Relaxed structures: Si0.9375Ge0.0625/Si0.28125Ge0.71875 on Si(001)

Each layer is strained to the substrate's lattice, and an alloy is one quasirandom cell.

A superlattice of the two layers (Ge35Si61), relaxed in r2SCAN:
96
Lattice="7.682 0 0 0 7.682 0 0 0 33.4319" pbc="T T T"
Si 3.838 0.007 0.716
Si 3.84 3.832 0.683
Si 0.001 3.857 0.673
Si 0.003 7.665 0.683
Si 5.768 0.004 2.05
Si 1.919 3.843 2.033
Si 5.763 3.837 2.036
Si 1.914 7.679 2.055
Si 1.917 1.929 3.398
Si 5.765 1.923 3.407
Si 1.921 5.753 3.405
Si 5.761 5.759 3.403
Si 0.004 1.928 4.759
Si 3.837 1.926 4.76
Si 0.002 5.755 4.763
Si 3.839 5.756 4.764
Si 0.024 0.005 6.104
Si 3.817 0.001 6.109
Si 0 3.837 6.128
Si 3.841 3.84 6.133
Si 1.917 0.005 7.488
Ge 5.765 0.005 7.49
Si 1.917 3.837 7.489
Si 5.766 3.837 7.491
Si 1.897 5.761 8.837
Si 1.92 1.923 8.859
Si 5.762 1.946 8.881
Si 5.785 5.737 8.859
Si 0.004 1.925 10.228
Si 3.837 1.929 10.229
Si 0.005 5.758 10.227
Ge 3.837 5.754 10.229
Si 0 0.001 11.585
Si 3.842 0.025 11.597
Si 0.005 3.841 11.593
Si 3.836 3.818 11.623
Si 1.923 0.006 12.946
Si 5.759 0.003 12.948
Si 1.912 3.837 12.969
Si 5.771 3.839 12.962
Si 1.918 1.912 14.321
Si 5.765 1.914 14.317
Si 1.921 5.771 14.309
Si 5.761 5.769 14.316
Si 3.843 1.934 15.674
Si 7.681 1.886 15.672
Si 3.836 5.749 15.671
Si 0.005 5.797 15.67
Ge 0.003 3.839 17.025
Si 3.838 3.843 17.033
Si 0.005 0.004 17.072
Ge 3.838 0 17.079
Si 5.79 7.678 18.447
Si 1.893 0.022 18.468
Ge 1.943 3.819 18.466
Ge 5.739 3.846 18.454
Si 1.919 1.895 19.864
Ge 5.762 1.888 19.871
Ge 1.893 5.788 19.88
Ge 5.79 5.796 19.889
Ge 0.03 1.912 21.3
Ge 3.81 1.902 21.299
Si 0.005 5.77 21.312
Ge 3.837 5.777 21.311
Ge 3.838 3.842 22.744
Ge 0.004 3.87 22.721
Ge 0.03 7.652 22.757
Ge 3.809 7.679 22.781
Ge 1.912 3.855 24.196
Ge 5.771 3.852 24.193
Si 1.918 7.666 24.196
Ge 5.762 7.671 24.192
Ge 1.916 1.887 25.599
Ge 5.766 1.916 25.626
Ge 1.92 5.794 25.653
Ge 5.761 5.766 25.681
Ge 0.006 1.878 27.071
Ge 3.834 1.933 27.069
Si 0.011 5.797 27.073
Si 3.83 5.751 27.072
Ge 0.013 3.864 28.444
Si 3.827 3.869 28.449
Si 0.006 7.655 28.499
Ge 3.836 7.652 28.505
Si 1.893 0.01 29.894
Ge 1.944 3.829 29.895
Ge 5.737 3.856 29.856
Si 5.79 7.667 29.869
Si 1.92 1.894 31.277
Ge 5.761 1.895 31.268
Ge 1.895 5.789 31.321
Ge 5.788 5.787 31.314
Ge 0.025 1.918 32.71
Ge 3.816 1.904 32.711
Si 7.681 5.763 32.748
Ge 3.843 5.775 32.751
